Relaxed structures from a DFT study of H at the Σ3 (112)[1-10] symmetric tilt grain boundary in fcc Cu

They can include metastable forms and reference structures, such as a clean host or a free molecule. Learned potentials proposed many of the starting structures, and made any amorphous part.

A periodic cell (Cu232H), relaxed in r2SCAN with the first 20 atoms held:
233
Lattice="5.0567 6.1932 0 -5.0567 6.1932 0 0 0 42.5377" pbc="T T T"
Cu 0 0.061 0.922
Cu -1.264 4.151 0.874
Cu 1.264 4.15 0.874
Cu -2.528 6.254 0.922
Cu 0 6.254 0.922
Cu 2.528 6.254 0.922
Cu -1.264 10.344 0.874
Cu 1.264 10.344 0.874
Cu -2.529 3.63 40.982
Cu 0 3.63 40.982
Cu 2.529 3.63 40.982
Cu 0 9.823 40.982
Cu -3.793 5.758 41.424
Cu -1.264 5.758 41.424
Cu 1.264 5.758 41.424
Cu 3.793 5.758 41.424
Cu -1.264 1.926 42.401
Cu 1.264 1.926 42.401
Cu -1.264 8.119 42.401
Cu 1.264 8.119 42.401
Cu 0.002 2.33 2.025
Cu -2.527 8.523 2.024
Cu 0.002 8.523 2.025
Cu 2.53 8.524 2.024
Cu -3.791 6.583 2.959
Cu -1.262 6.583 2.959
Cu 1.266 6.584 2.959
Cu 3.794 6.583 2.959
Cu -2.525 4.498 3.235
Cu 0.004 4.498 3.235
Cu 2.532 4.498 3.235
Cu 0.003 10.692 3.236
Cu -1.261 2.539 4.21
Cu 1.267 2.539 4.21
Cu -1.261 8.733 4.21
Cu 1.267 8.733 4.21
Cu 0.002 0.492 5.032
Cu -2.526 6.685 5.032
Cu 0.002 6.685 5.032
Cu 2.531 6.685 5.032
Cu -1.262 4.621 5.555
Cu 1.266 4.621 5.555
Cu -1.262 10.814 5.555
Cu 1.266 10.814 5.555
Cu 0.002 2.588 6.398
Cu -2.527 8.781 6.397
Cu 0.002 8.781 6.397
Cu 2.53 8.781 6.397
Cu -3.792 6.712 7.159
Cu -1.264 6.711 7.159
Cu 1.264 6.712 7.159
Cu 3.793 6.712 7.159
Cu -2.529 4.652 7.802
Cu -0.001 4.652 7.802
Cu 2.527 4.652 7.801
Cu -0.001 10.845 7.801
Cu -1.265 2.6 8.584
Cu 1.263 2.599 8.584
Cu -1.265 8.793 8.583
Cu 1.263 8.793 8.583
Cu -0.002 0.533 9.322
Cu -2.53 6.726 9.322
Cu -0.002 6.726 9.323
Cu 2.526 6.727 9.322
Cu -3.795 4.666 10.013
Cu -1.268 4.667 10.015
Cu 1.261 4.667 10.015
Cu 3.789 4.666 10.012
Cu -0.003 2.608 10.771
Cu -2.53 8.801 10.771
Cu -0.003 8.801 10.772
Cu 2.524 8.801 10.771
Cu -3.796 6.739 11.5
Cu -1.268 6.74 11.504
Cu 1.26 6.74 11.503
Cu 3.788 6.739 11.5
Cu -2.533 4.677 12.21
Cu -0.005 4.677 12.211
Cu 2.523 4.678 12.209
Cu -0.005 10.869 12.204
Cu -1.272 2.617 12.962
Cu 1.261 2.617 12.963
Cu -1.269 8.811 12.968
Cu 1.258 8.811 12.968
Cu -0.006 0.556 13.679
Cu -0.006 6.749 13.689
Cu -2.534 6.75 13.686
Cu 2.522 6.75 13.686
Cu -3.803 4.688 14.391
Cu -1.274 4.685 14.398
Cu 1.26 4.685 14.398
Cu 3.788 4.689 14.392
Cu -0.007 2.623 15.156
Cu -2.532 8.819 15.171
Cu -0.007 8.818 15.173
Cu 2.519 8.819 15.171
Cu -3.804 6.765 15.864
Cu -1.272 6.762 15.872
Cu 1.256 6.762 15.873
Cu 3.788 6.765 15.864
Cu -2.551 4.697 16.566
Cu -0.009 4.703 16.563
Cu 2.534 4.698 16.567
Cu -0.009 10.881 16.57
Cu -1.303 2.61 17.391
Cu 1.285 2.61 17.39
Cu -1.27 8.827 17.406
Cu 1.252 8.827 17.405
Cu -0.009 0.561 18.034
Cu -2.537 6.771 18.04
Cu -0.009 6.786 18.044
Cu 2.519 6.772 18.041
H -0.011 3.615 18.155
Cu -3.808 4.685 18.742
Cu 3.79 4.685 18.743
Cu -1.315 4.713 18.757
Cu 1.296 4.712 18.756
Cu -2.525 8.857 19.738
Cu -0.009 8.863 19.724
Cu 2.507 8.857 19.737
Cu -0.009 2.655 19.776
Cu -3.799 6.725 20.16
Cu -1.269 6.731 20.17
Cu 1.251 6.73 20.17
Cu 3.782 6.725 20.16
Cu -1.274 10.577 21.14
Cu 1.255 10.577 21.139
Cu -1.277 4.387 21.153
Cu 1.258 4.387 21.153
Cu -1.276 2.152 22.124
Cu 1.253 2.152 22.122
Cu -1.274 8.344 22.13
Cu 1.252 8.345 22.129
Cu -0.01 0.049 22.212
Cu -2.54 6.244 22.218
Cu -0.01 6.243 22.22
Cu 2.52 6.244 22.218
Cu -2.542 3.958 23.302
Cu -0.012 3.958 23.303
Cu 2.519 3.958 23.302
Cu -0.011 10.153 23.298
Cu -3.806 5.89 24.248
Cu -1.277 5.889 24.249
Cu 1.253 5.888 24.25
Cu 3.782 5.89 24.248
Cu -0.013 1.785 24.494
Cu -2.543 7.978 24.495
Cu -0.013 7.978 24.497
Cu 2.516 7.978 24.495
Cu -1.277 3.735 25.487
Cu 1.251 3.735 25.487
Cu -1.276 9.928 25.486
Cu 1.25 9.928 25.486
Cu -2.541 5.78 26.317
Cu -0.012 5.78 26.318
Cu 2.517 5.78 26.317
Cu -0.012 11.974 26.317
Cu -1.275 1.653 26.826
Cu 1.252 1.654 26.826
Cu -1.276 7.846 26.825
Cu 1.253 7.846 26.824
Cu -2.54 3.685 27.675
Cu -0.011 3.685 27.675
Cu 2.517 3.685 27.674
Cu -0.011 9.878 27.675
Cu -3.803 5.758 28.439
Cu -1.275 5.758 28.44
Cu 1.255 5.758 28.44
Cu 3.783 5.758 28.439
Cu -0.008 1.626 29.078
Cu -2.537 7.819 29.077
Cu -0.008 7.819 29.076
Cu 2.52 7.819 29.077
Cu -1.273 3.68 29.862
Cu 1.256 3.68 29.861
Cu -1.273 9.873 29.861
Cu 1.256 9.873 29.861
Cu -2.536 5.749 30.601
Cu -0.007 5.749 30.601
Cu 2.521 5.749 30.601
Cu -0.007 11.942 30.601
Cu -1.27 1.617 31.292
Cu 1.258 1.618 31.292
Cu -1.27 7.811 31.291
Cu 1.258 7.811 31.291
Cu -2.535 3.678 32.05
Cu -0.006 3.678 32.05
Cu 2.522 3.678 32.05
Cu -0.006 9.871 32.05
Cu -3.798 5.742 32.78
Cu -1.269 5.742 32.78
Cu 1.259 5.742 32.78
Cu 3.788 5.742 32.78
Cu -0.004 1.613 33.487
Cu -2.532 7.806 33.487
Cu -0.004 7.807 33.487
Cu 2.524 7.806 33.487
Cu -1.268 3.675 34.244
Cu 1.26 3.675 34.244
Cu -1.268 9.868 34.244
Cu 1.26 9.868 34.244
Cu -2.531 5.738 34.962
Cu -0.003 5.738 34.962
Cu 2.525 5.738 34.962
Cu -0.003 11.931 34.963
Cu -1.266 1.611 35.674
Cu 1.262 1.611 35.674
Cu -1.266 7.804 35.674
Cu 1.262 7.804 35.674
Cu -2.53 3.673 36.45
Cu -0.002 3.672 36.45
Cu 2.527 3.673 36.45
Cu -0.002 9.866 36.45
Cu -3.794 5.731 37.142
Cu -1.265 5.731 37.141
Cu 1.263 5.731 37.141
Cu 3.791 5.731 37.142
Cu 0 1.609 37.85
Cu 0 7.802 37.85
Cu 2.528 7.802 37.85
Cu -2.529 7.802 37.85
Cu -1.264 3.669 38.678
Cu 1.264 3.668 38.678
Cu -1.264 9.862 38.677
Cu 1.264 9.862 38.677
Cu -2.528 5.721 39.305
Cu 0 5.721 39.305
Cu 2.529 5.721 39.305
Cu 0 11.914 39.305
Cu -1.262 1.607 40.012
Cu 1.266 1.607 40.012
Cu -1.262 7.8 40.011
Cu 1.266 7.8 40.011

A periodic cell (Cu232H), relaxed in r2SCAN with the first 20 atoms held:
233
Lattice="5.0567 6.1932 0 -5.0567 6.1932 0 0 0 42.5377" pbc="T T T"
Cu 0 0.061 0.922
Cu -1.264 4.151 0.874
Cu 1.264 4.15 0.874
Cu -2.528 6.254 0.922
Cu 0 6.254 0.922
Cu 2.528 6.254 0.922
Cu -1.264 10.344 0.874
Cu 1.264 10.344 0.874
Cu -2.529 3.63 40.982
Cu 0 3.63 40.982
Cu 2.529 3.63 40.982
Cu 0 9.823 40.982
Cu -3.793 5.758 41.424
Cu -1.264 5.758 41.424
Cu 1.264 5.758 41.424
Cu 3.793 5.758 41.424
Cu -1.264 1.926 42.401
Cu 1.264 1.926 42.401
Cu -1.264 8.119 42.401
Cu 1.264 8.119 42.401
Cu 0.001 2.331 2.024
Cu -2.527 8.524 2.024
Cu 0.002 8.524 2.024
Cu 2.53 8.524 2.024
Cu -3.791 6.585 2.959
Cu -1.262 6.585 2.959
Cu 1.266 6.585 2.959
Cu 3.794 6.585 2.959
Cu -2.525 4.5 3.233
Cu 0.003 4.5 3.233
Cu 2.532 4.5 3.233
Cu 0.003 10.693 3.233
Cu -1.261 2.542 4.209
Cu 1.267 2.542 4.209
Cu -1.261 8.736 4.209
Cu 1.267 8.736 4.209
Cu 0.002 0.496 5.031
Cu -2.527 6.69 5.031
Cu 0.002 6.689 5.032
Cu 2.53 6.689 5.032
Cu -1.263 4.625 5.552
Cu 1.266 4.625 5.553
Cu -1.263 10.819 5.552
Cu 1.266 10.819 5.552
Cu 0.001 2.593 6.396
Cu -2.527 8.786 6.396
Cu 0.001 8.786 6.396
Cu 2.53 8.786 6.396
Cu -3.793 6.717 7.158
Cu -1.264 6.717 7.157
Cu 1.264 6.717 7.158
Cu 3.793 6.717 7.157
Cu -2.53 4.657 7.799
Cu -0.002 4.657 7.799
Cu 2.527 4.658 7.799
Cu -0.001 10.851 7.799
Cu -1.266 2.605 8.582
Cu 1.263 2.606 8.582
Cu -1.265 8.799 8.582
Cu 1.263 8.799 8.582
Cu -0.003 0.539 9.32
Cu -2.531 6.733 9.32
Cu -0.003 6.733 9.319
Cu 2.526 6.733 9.319
Cu -3.796 4.673 10.011
Cu -1.268 4.673 10.011
Cu 1.26 4.673 10.011
Cu 3.789 4.673 10.011
Cu -0.004 2.615 10.769
Cu -2.532 8.809 10.769
Cu -0.004 8.809 10.77
Cu 2.525 8.809 10.77
Cu -3.797 6.747 11.498
Cu -1.269 6.747 11.498
Cu 1.26 6.747 11.498
Cu 3.788 6.747 11.498
Cu -2.534 4.685 12.205
Cu -0.006 4.685 12.205
Cu 2.523 4.685 12.205
Cu -0.006 10.878 12.205
Cu -1.27 2.626 12.963
Cu 1.258 2.626 12.963
Cu -1.27 8.819 12.963
Cu 1.258 8.819 12.964
Cu -0.007 0.565 13.68
Cu -2.535 6.758 13.68
Cu -0.006 6.759 13.681
Cu 2.521 6.759 13.681
Cu -3.8 4.695 14.391
Cu -1.272 4.695 14.39
Cu 1.256 4.695 14.391
Cu 3.785 4.695 14.39
Cu -0.008 2.636 15.169
Cu -2.536 8.829 15.169
Cu -0.009 8.829 15.168
Cu 2.521 8.829 15.168
Cu -3.801 6.773 15.858
Cu -1.272 6.773 15.859
Cu 1.255 6.773 15.863
Cu 3.782 6.773 15.858
Cu -2.538 4.704 16.564
Cu -0.01 4.705 16.565
Cu 2.52 4.706 16.565
Cu -0.01 10.898 16.564
Cu -1.274 2.649 17.396
Cu 1.254 2.648 17.395
Cu -1.276 8.842 17.396
Cu 1.254 8.84 17.391
Cu -0.013 0.597 18.018
Cu -2.537 6.79 18.018
Cu -0.012 6.795 18.028
Cu 2.519 6.795 18.028
Cu -3.804 4.709 18.723
Cu -1.275 4.717 18.726
Cu 1.253 4.721 18.72
Cu 3.781 4.717 18.726
Cu -0.013 2.699 19.697
Cu -2.54 8.891 19.696
Cu -0.012 8.893 19.695
Cu 2.516 8.893 19.695
Cu -3.805 6.736 20.128
Cu -1.278 6.755 20.15
Cu 1.252 6.765 20.151
Cu 3.783 6.755 20.15
Cu -1.278 4.419 21.122
Cu 1.252 4.447 21.107
Cu -1.275 10.612 21.122
Cu 1.252 10.599 21.125
Cu 1.25 2.22 21.974
Cu -1.294 2.185 22.072
Cu -1.263 8.378 22.074
Cu 1.25 8.367 22.099
Cu -0.02 0.072 22.209
Cu -2.535 6.265 22.208
Cu -0.016 6.27 22.217
Cu 2.518 6.271 22.217
Cu -2.539 3.961 23.284
Cu -0.012 3.965 23.276
Cu 2.512 3.965 23.276
H -3.803 7.301 23.349
Cu -0.018 10.154 23.284
Cu 1.25 5.882 24.249
Cu -3.807 5.84 24.279
Cu -1.266 5.872 24.256
Cu 3.766 5.872 24.256
Cu -0.031 1.786 24.507
Cu -2.526 7.979 24.505
Cu -0.014 7.973 24.465
Cu 2.514 7.973 24.466
Cu -1.278 3.722 25.478
Cu 1.25 3.734 25.481
Cu -1.28 9.915 25.477
Cu 1.249 9.909 25.483
Cu -2.536 5.762 26.329
Cu -0.011 5.768 26.323
Cu 2.512 5.768 26.323
Cu -0.02 11.954 26.329
Cu -1.277 1.641 26.817
Cu 1.252 1.64 26.827
Cu -1.275 7.835 26.817
Cu 1.253 7.835 26.818
Cu -2.541 3.67 27.675
Cu -0.013 3.673 27.672
Cu 2.517 3.673 27.672
Cu -0.012 9.863 27.675
Cu -3.803 5.745 28.445
Cu -1.274 5.745 28.444
Cu 1.253 5.745 28.442
Cu 3.78 5.745 28.444
Cu -0.01 1.615 29.075
Cu -2.536 7.808 29.075
Cu -0.009 7.807 29.073
Cu 2.52 7.807 29.073
Cu -1.273 3.668 29.862
Cu 1.255 3.668 29.858
Cu -1.273 9.861 29.862
Cu 1.255 9.861 29.863
Cu -2.536 5.738 30.602
Cu -0.008 5.737 30.603
Cu 2.52 5.737 30.603
Cu -0.009 11.931 30.602
Cu -1.272 1.607 31.291
Cu 1.258 1.608 31.289
Cu -1.27 7.801 31.291
Cu 1.258 7.8 31.289
Cu -0.006 3.668 32.049
Cu 2.521 3.668 32.049
Cu -2.535 3.669 32.051
Cu -0.007 9.862 32.051
Cu -3.798 5.734 32.78
Cu -1.27 5.734 32.781
Cu 1.258 5.734 32.781
Cu 3.787 5.734 32.781
Cu -0.005 1.606 33.487
Cu -2.533 7.799 33.487
Cu -0.004 7.799 33.487
Cu 2.523 7.799 33.487
Cu -1.268 3.668 34.244
Cu 1.26 3.668 34.244
Cu -1.269 9.861 34.244
Cu 1.26 9.861 34.245
Cu -2.532 5.732 34.962
Cu -0.004 5.732 34.963
Cu 2.525 5.732 34.963
Cu -0.003 11.925 34.963
Cu -1.267 1.605 35.674
Cu 1.262 1.605 35.674
Cu -1.267 7.798 35.674
Cu 1.262 7.798 35.675
Cu -2.531 3.668 36.45
Cu -0.002 3.668 36.45
Cu 2.526 3.668 36.45
Cu -0.003 9.861 36.45
Cu -3.794 5.727 37.142
Cu -1.266 5.727 37.142
Cu 1.263 5.726 37.142
Cu 3.791 5.727 37.142
Cu -0.001 1.605 37.85
Cu -2.529 7.799 37.85
Cu -0.001 7.798 37.85
Cu 2.528 7.798 37.85
Cu -1.265 3.666 38.677
Cu 1.264 3.666 38.677
Cu -1.265 9.859 38.677
Cu 1.264 9.859 38.677
Cu -2.528 5.718 39.306
Cu 0 5.718 39.305
Cu 2.528 5.718 39.305
Cu 0 11.912 39.305
Cu -1.263 1.605 40.012
Cu 1.266 1.605 40.012
Cu -1.263 7.799 40.012
Cu 1.266 7.799 40.012

A slab (Cu232H), relaxed in r2SCAN with the first 20 atoms held:
233
Lattice="5.0567 6.1932 0 -5.0567 6.1932 0 0 0 54.39" pbc="T T F"
Cu -2.526 3.67 26.237
Cu 0.003 3.67 26.237
Cu 2.531 3.67 26.237
Cu 0.003 9.863 26.237
Cu -3.79 5.796 26.675
Cu -1.262 5.796 26.675
Cu 1.267 5.796 26.675
Cu 3.795 5.796 26.675
Cu -1.262 1.969 27.656
Cu 1.267 1.969 27.656
Cu -1.262 8.162 27.656
Cu 1.267 8.162 27.656
Cu 0.003 0.103 28.703
Cu -1.262 4.193 28.675
Cu 1.267 4.193 28.675
Cu -2.526 6.297 28.703
Cu 0.003 6.297 28.703
Cu 2.531 6.297 28.703
Cu -1.262 10.386 28.675
Cu 1.267 10.386 28.675
H -0.014 4.645 5.674
Cu -1.278 3.799 6.452
Cu 1.25 3.8 6.452
Cu -1.276 9.974 6.481
Cu 1.248 9.973 6.482
Cu -0.013 5.822 7.029
Cu -2.567 5.822 7.111
Cu 2.54 5.822 7.112
Cu -0.014 12.008 7.105
Cu -1.276 1.673 7.766
Cu 1.248 1.673 7.766
Cu -1.277 7.851 7.757
Cu 1.249 7.851 7.757
Cu -2.533 3.708 8.548
Cu 2.505 3.708 8.548
Cu -0.014 3.7 8.592
Cu -0.014 9.905 8.565
Cu -1.269 5.804 9.245
Cu 1.242 5.804 9.244
Cu -3.806 5.809 9.274
Cu 3.779 5.81 9.274
Cu -0.012 1.663 10.001
Cu -2.538 7.862 9.995
Cu -0.013 7.864 9.984
Cu 2.512 7.862 9.995
Cu -1.281 3.74 10.735
Cu 1.257 3.74 10.735
Cu -1.279 9.931 10.725
Cu 1.255 9.931 10.724
Cu -2.534 5.801 11.449
Cu -0.01 5.804 11.45
Cu 2.513 5.801 11.449
Cu -0.011 11.991 11.46
Cu -1.275 1.671 12.185
Cu 1.255 1.671 12.186
Cu -1.272 7.863 12.181
Cu 1.252 7.864 12.181
Cu -2.54 3.733 12.92
Cu -0.01 3.736 12.916
Cu 2.52 3.733 12.92
Cu -0.01 9.926 12.913
Cu -3.799 5.798 13.644
Cu -1.273 5.798 13.646
Cu 1.254 5.798 13.646
Cu 3.781 5.798 13.644
Cu -0.008 1.668 14.376
Cu -2.534 7.86 14.373
Cu -0.008 7.859 14.375
Cu 2.518 7.86 14.373
Cu -1.271 3.73 15.105
Cu 1.257 3.73 15.105
Cu -1.27 9.924 15.105
Cu 1.256 9.925 15.105
Cu -2.534 5.793 15.836
Cu -0.006 5.793 15.836
Cu 2.522 5.793 15.835
Cu -0.006 11.986 15.831
Cu -1.271 1.664 16.561
Cu 1.26 1.664 16.561
Cu -1.27 7.857 16.562
Cu 1.258 7.857 16.562
Cu -2.535 3.727 17.298
Cu -0.006 3.726 17.299
Cu 2.523 3.727 17.298
Cu -0.005 9.92 17.3
Cu -3.798 5.788 18.023
Cu -1.269 5.788 18.025
Cu 1.26 5.788 18.025
Cu 3.789 5.788 18.023
Cu -0.003 1.66 18.745
Cu -2.532 7.853 18.747
Cu -0.003 7.853 18.747
Cu 2.525 7.853 18.747
Cu -1.267 3.723 19.496
Cu 1.262 3.723 19.496
Cu -1.267 9.916 19.497
Cu 1.262 9.916 19.497
Cu -2.531 5.784 20.211
Cu -0.002 5.784 20.212
Cu 2.526 5.784 20.211
Cu -0.002 11.977 20.212
Cu -1.265 1.657 20.928
Cu 1.262 1.657 20.928
Cu -1.266 7.85 20.929
Cu 1.263 7.85 20.93
Cu -2.529 3.718 21.703
Cu -0.001 3.718 21.703
Cu 2.528 3.718 21.703
Cu -0.001 9.911 21.703
Cu -3.792 5.775 22.392
Cu -1.264 5.775 22.392
Cu 1.264 5.775 22.392
Cu 3.793 5.775 22.392
Cu 0.001 1.653 23.104
Cu -2.527 7.846 23.104
Cu 0.001 7.846 23.105
Cu 2.53 7.846 23.104
Cu -1.263 3.712 23.932
Cu 1.266 3.712 23.932
Cu -1.263 9.905 23.932
Cu 1.266 9.905 23.931
Cu -2.526 5.763 24.556
Cu 0.002 5.763 24.556
Cu 2.531 5.763 24.556
Cu 0.002 11.956 24.556
Cu -1.261 1.648 25.266
Cu 1.268 1.648 25.266
Cu -1.261 7.841 25.266
Cu 1.268 7.842 25.266
Cu 0.004 2.363 29.819
Cu -2.525 8.556 29.82
Cu 0.004 8.556 29.819
Cu 2.532 8.556 29.82
Cu -3.789 6.604 30.742
Cu -1.26 6.604 30.742
Cu 1.268 6.604 30.742
Cu 3.797 6.604 30.742
Cu -2.523 4.52 31.043
Cu 0.005 4.52 31.043
Cu 2.533 4.52 31.043
Cu 0.005 10.713 31.043
Cu -1.259 2.55 32.006
Cu 1.269 2.55 32.006
Cu -1.259 8.743 32.006
Cu 1.269 8.743 32.006
Cu 0.004 0.493 32.819
Cu -2.525 6.686 32.82
Cu 0.004 6.687 32.819
Cu 2.532 6.687 32.82
Cu -1.261 4.623 33.36
Cu 1.267 4.623 33.36
Cu -1.262 10.816 33.36
Cu 1.267 10.816 33.36
Cu 0.002 2.586 34.194
Cu -2.526 8.779 34.194
Cu 0.003 8.779 34.194
Cu 2.531 8.779 34.194
Cu -3.791 6.707 34.95
Cu -1.262 6.707 34.95
Cu 1.266 6.707 34.95
Cu 3.794 6.707 34.95
Cu -2.528 4.646 35.604
Cu 0 4.646 35.604
Cu 2.529 4.646 35.604
Cu 0 10.84 35.604
Cu -1.264 2.591 36.38
Cu 1.264 2.591 36.38
Cu -1.264 8.784 36.38
Cu 1.264 8.784 36.38
Cu -0.002 0.523 37.117
Cu -2.53 6.716 37.117
Cu -0.002 6.716 37.117
Cu 2.527 6.716 37.117
Cu -3.795 4.656 37.816
Cu -1.267 4.656 37.817
Cu 1.262 4.656 37.817
Cu 3.79 4.656 37.816
Cu -0.002 2.595 38.566
Cu -2.531 8.788 38.566
Cu -0.002 8.788 38.566
Cu 2.526 8.788 38.566
Cu -3.796 6.723 39.299
Cu -1.268 6.723 39.299
Cu 1.261 6.723 39.299
Cu 3.789 6.723 39.299
Cu -2.533 4.661 40.016
Cu -0.005 4.661 40.016
Cu 2.524 4.661 40.016
Cu -0.005 10.854 40.016
Cu -1.27 2.599 40.752
Cu 1.259 2.599 40.752
Cu -1.27 8.793 40.752
Cu 1.259 8.793 40.752
Cu -0.006 0.534 41.483
Cu -2.535 6.727 41.483
Cu -0.006 6.727 41.483
Cu 2.522 6.727 41.483
Cu -3.799 4.665 42.213
Cu -1.271 4.665 42.213
Cu 1.258 4.665 42.213
Cu 3.786 4.665 42.213
Cu -0.007 2.602 42.941
Cu -2.535 8.796 42.94
Cu -0.007 8.796 42.941
Cu 2.521 8.796 42.941
Cu -3.801 6.731 43.671
Cu -1.272 6.731 43.671
Cu 1.256 6.731 43.671
Cu 3.784 6.731 43.671
Cu -2.538 4.662 44.408
Cu -0.009 4.662 44.408
Cu 2.519 4.662 44.408
Cu -0.009 10.855 44.408
Cu -1.274 2.606 45.127
Cu 1.254 2.606 45.127
Cu -1.274 8.799 45.127
Cu 1.254 8.799 45.127
Cu -0.01 0.506 45.84
Cu -2.539 6.699 45.84
Cu -0.01 6.699 45.84
Cu 2.518 6.699 45.84
Cu -1.275 4.648 46.639
Cu 1.254 4.648 46.639
Cu 3.782 4.648 46.639
Cu 1.254 10.841 46.639
Cu -0.01 2.604 47.294
Cu -2.538 8.798 47.294
Cu -0.01 8.798 47.294
Cu 2.519 8.798 47.294
Cu -3.802 6.772 47.924
Cu -1.274 6.772 47.923
Cu 1.255 6.772 47.923
Cu 3.783 6.772 47.924
